Relaxed point defects in Ba2DySbO6 (Fm-3m)

Each is one defect in a periodic cell, named by the atoms that it adds and removes. Nearby atoms may have rearranged, and its site needn't be the most stable one. Unless it was free, the lattice is the bulk crystal's, which may come from another functional.

One O vacancy (Ba12Dy6O35Sb6), relaxed in r2SCAN:
59
Lattice="8.4343 4.2171 -4.2171 4.2171 -8.4343 -4.2171 -16.8685 21.0857 4.2171" pbc="T T T"
O 8.439 -4.216 -6.445
Ba 6.335 2.077 -6.333
O 8.493 0.013 -6.19
O 6.474 0.062 -4.252
O 4.343 -6.242 -4.208
Sb 4.252 -4.241 -4.215
O 4.22 -2.245 -4.219
O 2.015 0.025 -4.244
Dy 4.229 -0.012 -4.241
O 4.222 2.228 -4.219
O 2.21 4.213 -4.213
Sb 4.216 4.209 -4.209
O 6.231 4.206 -4.206
Dy 8.358 4.211 -4.211
O 4.23 6.19 -4.203
O -0.005 6.433 -4.229
Sb 0.029 8.423 -4.232
O 2.022 8.402 -4.171
Dy 4.239 8.418 -4.197
O 0.059 10.407 -4.23
O -2.195 12.605 -4.185
Dy 0.022 12.632 -4.201
Ba 2.152 -2.168 -2.16
O 0.125 -0.009 -2.192
Ba -2.166 2.158 -2.158
Ba 2.126 2.161 -2.161
O 0.001 8.43 -2.247
O -4.222 12.664 -2.216
O -4.149 4.213 -2.15
Ba -2.149 6.293 -2.144
Ba 2.113 6.322 -2.097
Ba -2.104 10.531 -2.105
Ba -6.367 10.578 -2.076
Ba -6.316 18.985 -2.077
O -0.009 4.194 -1.989
O -4.214 8.437 -1.972
O 0.013 12.637 -1.973
Ba -6.397 14.7 -2.049
Ba -2.099 14.694 -2.043
O -4.084 16.863 -2.015
O -6.177 16.903 -0.062
O -4.161 6.437 0.027
Sb -4.182 8.432 0.024
O -4.226 10.423 0.023
O -8.367 10.584 0.004
Sb -8.606 12.648 0.004
Dy -4.276 12.646 0.006
O -6.519 12.65 0.001
O -8.376 14.715 0.006
O -10.637 16.895 -0.025
Dy -8.422 16.892 0.012
O -8.433 19.116 0.005
Sb -8.405 21.1 0.011
O -8.302 23.101 0.006
O -1.95 4.151 0.052
O -6.167 8.383 0.066
O -12.595 16.842 1.998
Ba -10.499 14.811 2.168
O -12.593 21.079 2.154
